Relaxed structures: Pm-3m RbGeI3(100) on Fd-3m Si(100)

4 cells of RbGeI3(100) on 9 of Si(100), with [010] along [011]; the film is strained by −1.1% and −1.1% in the plane and +0.5% along its normal. The learned potential PET-MAD placed the film on the substrate, for up to three pairs of terminations. DFT then relaxed up to 6 Å on each side of the interface, with the rest of the substrate held and the rest of the film rigid, and the same atoms of each slab alone.

The interface (16 Ge, 18 H, 48 I, 16 Rb and 153 Si atoms), relaxed in r2SCAN+rVV10:
251
Lattice="11.5209 0 0 0 11.5209 0 0 0 61.44" pbc="T T F"
H 1.923 1.66 6.576
H 5.763 1.66 6.576
H 9.603 1.66 6.576
H 1.923 5.5 6.576
H 5.763 5.5 6.576
H 9.603 5.5 6.576
H 1.923 9.34 6.576
H 5.763 9.34 6.576
H 9.603 9.34 6.576
H 1.915 3.691 7.726
H 5.755 3.691 7.726
H 9.595 3.691 7.726
H 1.915 7.531 7.726
H 5.755 7.531 7.726
H 9.595 7.531 7.726
H 1.915 11.371 7.726
H 5.755 11.371 7.726
H 9.595 11.371 7.726
Si 1.92 2.223 7.95
Si 5.76 2.223 7.95
Si 9.6 2.223 7.95
Si 1.92 6.063 7.95
Si 5.76 6.063 7.95
Si 9.6 6.063 7.95
Si 1.92 9.904 7.95
Si 5.76 9.904 7.95
Si 9.6 9.904 7.95
Si 3.839 1.896 9.241
Si 7.679 1.896 9.241
Si 11.52 1.896 9.241
Si 3.839 5.736 9.241
Si 7.679 5.736 9.241
Si 11.52 5.736 9.241
Si 3.839 9.576 9.241
Si 7.679 9.576 9.241
Si 11.52 9.576 9.241
Si 0 3.818 10.597
Si 3.841 3.818 10.597
Si 7.681 3.818 10.597
Si 0 7.658 10.597
Si 3.841 7.658 10.597
Si 7.681 7.658 10.597
Si 0 11.498 10.597
Si 3.841 11.498 10.597
Si 7.681 11.498 10.597
Si 1.92 0.002 11.953
Si 5.76 0.002 11.953
Si 9.6 0.002 11.953
Si 1.92 3.842 11.953
Si 5.76 3.842 11.953
Si 9.6 3.842 11.953
Si 1.92 7.683 11.953
Si 5.76 7.683 11.953
Si 9.6 7.683 11.953
Si 1.92 1.92 13.308
Si 5.76 1.92 13.308
Si 9.601 1.92 13.308
Si 1.92 5.76 13.308
Si 5.76 5.76 13.308
Si 9.601 5.76 13.308
Si 1.92 9.601 13.308
Si 5.76 9.601 13.308
Si 9.601 9.601 13.308
Si 0 1.92 14.666
Si 3.84 1.92 14.666
Si 7.681 1.92 14.666
Si 0 5.76 14.666
Si 3.84 5.76 14.666
Si 7.681 5.76 14.666
Si 0 9.601 14.666
Si 3.84 9.601 14.666
Si 7.681 9.601 14.666
Si 0 0 16.023
Si 3.84 0 16.023
Si 7.681 0 16.023
Si 0 3.84 16.023
Si 3.84 3.84 16.023
Si 7.681 3.84 16.023
Si 0 7.681 16.023
Si 3.84 7.681 16.023
Si 7.681 7.681 16.023
Si 1.92 0 17.381
Si 5.76 0 17.381
Si 9.601 0 17.381
Si 1.92 3.84 17.381
Si 5.76 3.84 17.381
Si 9.601 3.84 17.381
Si 1.92 7.681 17.381
Si 5.76 7.681 17.381
Si 9.601 7.681 17.381
Si 1.92 1.92 18.739
Si 5.76 1.92 18.739
Si 9.601 1.92 18.739
Si 1.92 5.76 18.739
Si 5.76 5.76 18.739
Si 9.601 5.76 18.739
Si 1.92 9.601 18.739
Si 5.76 9.601 18.739
Si 9.601 9.601 18.739
Si 0 1.92 20.097
Si 3.84 1.92 20.097
Si 7.681 1.92 20.097
Si 0 5.76 20.097
Si 3.84 5.76 20.097
Si 7.681 5.76 20.097
Si 0 9.601 20.097
Si 3.84 9.601 20.097
Si 7.681 9.601 20.097
Si 0 0 21.454
Si 3.84 0 21.454
Si 7.681 0 21.454
Si 0 3.84 21.454
Si 3.84 3.84 21.454
Si 7.681 3.84 21.454
Si 0 7.681 21.454
Si 3.84 7.681 21.454
Si 7.681 7.681 21.454
Si 1.92 0 22.812
Si 5.76 0 22.812
Si 9.601 0 22.812
Si 1.92 3.84 22.812
Si 5.76 3.84 22.812
Si 9.601 3.84 22.812
Si 1.92 7.681 22.812
Si 5.76 7.681 22.812
Si 9.601 7.681 22.812
Si 1.92 1.92 24.17
Si 5.76 1.92 24.17
Si 9.601 1.92 24.17
Si 1.92 5.76 24.17
Si 5.76 5.76 24.17
Si 9.601 5.76 24.17
Si 1.92 9.601 24.17
Si 5.76 9.601 24.17
Si 9.601 9.601 24.17
Si 7.693 1.924 25.449
Si 7.693 5.755 25.449
Si 3.839 1.917 25.539
Si 3.839 5.762 25.539
Si 3.845 9.6 25.512
Si 7.699 9.6 25.45
Si 11.503 1.912 25.627
Si 11.503 5.767 25.627
Si 11.499 9.6 25.614
Si 7.714 0.009 26.746
Si 7.714 7.67 26.746
Si 7.674 3.84 26.762
Si 3.826 3.84 26.913
Si 3.805 7.7 26.881
Si 3.805 11.5 26.881
Si 11.51 3.84 27.053
Si 11.473 7.691 27.054
Si 11.473 11.508 27.054
Si 5.825 0.017 28.079
Si 5.825 7.662 28.079
Si 5.825 3.84 28.154
Si 9.469 3.84 28.344
Si 1.967 7.771 28.343
Si 1.967 11.429 28.343
Si 1.982 3.839 28.389
Si 9.433 7.801 28.366
Si 9.434 11.399 28.366
Si 6.461 9.6 29.222
Si 8.586 1.873 29.254
Si 8.586 5.807 29.254
Si 6.2 1.905 29.436
Si 6.2 5.774 29.436
Si 2.328 1.845 29.63
Si 2.327 5.833 29.63
Si 1.795 9.6 29.884
Si 8.851 9.6 29.858
I 4.385 9.598 30.96
Ge 4.36 1.455 31.081
Ge 4.359 6.222 31.08
I 0.437 1.692 31.318
I 0.437 5.986 31.318
I 4.106 3.838 32.364
I 9.305 0.963 34.175
I 9.304 6.713 34.175
I 3.603 0.656 34.276
I 3.604 7.02 34.276
Rb 0.661 9.598 34.48
Rb 0.752 3.836 34.602
Rb 6.547 9.598 34.694
Rb 6.749 3.837 34.814
I 0.747 0.957 37.188
Ge 3.628 0.957 37.188
I 6.508 0.957 37.188
Ge 9.388 0.957 37.188
I 3.628 3.838 37.188
I 9.388 3.838 37.188
I 0.747 6.718 37.188
Ge 3.628 6.718 37.188
I 6.508 6.718 37.188
Ge 9.388 6.718 37.188
I 3.628 9.598 37.188
I 9.388 9.598 37.188
I 3.628 0.957 40.117
I 9.388 0.957 40.117
Rb 0.747 3.838 40.117
Rb 6.508 3.838 40.117
I 3.628 6.718 40.117
I 9.388 6.718 40.117
Rb 0.747 9.598 40.117
Rb 6.508 9.598 40.117
I 0.747 0.957 43.046
Ge 3.628 0.957 43.046
I 6.508 0.957 43.046
Ge 9.388 0.957 43.046
I 3.628 3.838 43.046
I 9.388 3.838 43.046
I 0.747 6.718 43.046
Ge 3.628 6.718 43.046
I 6.508 6.718 43.046
Ge 9.388 6.718 43.046
I 3.628 9.598 43.046
I 9.388 9.598 43.046
I 3.628 0.957 45.974
I 9.388 0.957 45.974
Rb 0.747 3.838 45.974
Rb 6.508 3.838 45.974
I 3.628 6.718 45.974
I 9.388 6.718 45.974
Rb 0.747 9.598 45.974
Rb 6.508 9.598 45.974
I 0.747 0.957 48.903
Ge 3.628 0.957 48.903
I 6.508 0.957 48.903
Ge 9.388 0.957 48.903
I 3.628 3.838 48.903
I 9.388 3.838 48.903
I 0.747 6.718 48.903
Ge 3.628 6.718 48.903
I 6.508 6.718 48.903
Ge 9.388 6.718 48.903
I 3.628 9.598 48.903
I 9.388 9.598 48.903
Rb 0.875 3.938 51.508
Rb 0.875 9.699 51.508
Rb 6.379 3.408 51.687
Rb 6.379 9.168 51.687
I 3.483 0.98 51.836
I 3.483 6.74 51.836
I 9.738 1.209 51.951
I 9.738 6.969 51.951
I 6.684 0.14 54.401
I 6.684 5.9 54.401
Ge 9.267 0.806 54.685
Ge 9.267 6.567 54.685
I 10.532 4.199 54.864
I 10.532 9.959 54.864

The strained slab of Pm-3m RbGeI3(100) alone (16 Ge, 48 I and 16 Rb atoms), relaxed in r2SCAN+rVV10:
80
Lattice="11.5209 0 0 0 11.5209 0 0 0 38.4" pbc="T T F"
I 5.929 2.85 7.407
I 1.94 3.639 7.399
Ge 3.617 1.55 7.495
Ge 3.611 7.054 7.53
I 1.117 7.959 7.51
I 4.952 9.393 7.524
I 3.51 0.932 10.272
I 3.813 6.47 10.29
I 9.42 0.956 10.43
I 9.399 6.717 10.436
Rb 6.67 9.578 10.748
Rb 6.663 3.827 10.816
Rb 0.659 3.86 10.776
Rb 0.674 9.607 10.754
I 0.778 0.959 13.344
Ge 3.658 0.959 13.344
I 6.539 0.959 13.344
Ge 9.419 0.959 13.344
I 3.658 3.839 13.344
I 9.419 3.839 13.344
I 0.778 6.719 13.344
Ge 3.658 6.719 13.344
I 6.539 6.719 13.344
Ge 9.419 6.719 13.344
I 3.658 9.599 13.344
I 9.419 9.599 13.344
I 3.658 0.959 16.273
I 9.419 0.959 16.273
Rb 0.778 3.839 16.273
Rb 6.539 3.839 16.273
I 3.658 6.719 16.273
I 9.419 6.719 16.273
Rb 0.778 9.599 16.273
Rb 6.539 9.599 16.273
I 0.778 0.959 19.202
Ge 3.658 0.959 19.202
I 6.539 0.959 19.202
Ge 9.419 0.959 19.202
I 3.658 3.839 19.202
I 9.419 3.839 19.202
I 0.778 6.719 19.202
Ge 3.658 6.719 19.202
I 6.539 6.719 19.202
Ge 9.419 6.719 19.202
I 3.658 9.599 19.202
I 9.419 9.599 19.202
I 3.658 0.959 22.131
I 9.419 0.959 22.131
Rb 0.778 3.839 22.131
Rb 6.539 3.839 22.131
I 3.658 6.719 22.131
I 9.419 6.719 22.131
Rb 0.778 9.599 22.131
Rb 6.539 9.599 22.131
I 0.778 0.959 25.06
Ge 3.658 0.959 25.06
I 6.539 0.959 25.06
Ge 9.419 0.959 25.06
I 3.658 3.839 25.06
I 9.419 3.839 25.06
I 0.778 6.719 25.06
Ge 3.658 6.719 25.06
I 6.539 6.719 25.06
Ge 9.419 6.719 25.06
I 3.658 9.599 25.06
I 9.419 9.599 25.06
Rb 0.906 3.939 27.664
Rb 0.906 9.7 27.664
Rb 6.41 3.409 27.843
Rb 6.41 9.17 27.843
I 3.514 0.981 27.992
I 3.514 6.742 27.992
I 9.769 1.21 28.107
I 9.769 6.97 28.107
I 6.715 0.141 30.557
I 6.715 5.901 30.557
Ge 9.298 0.808 30.841
Ge 9.298 6.568 30.841
I 10.562 4.2 31.02
I 10.562 9.96 31.02
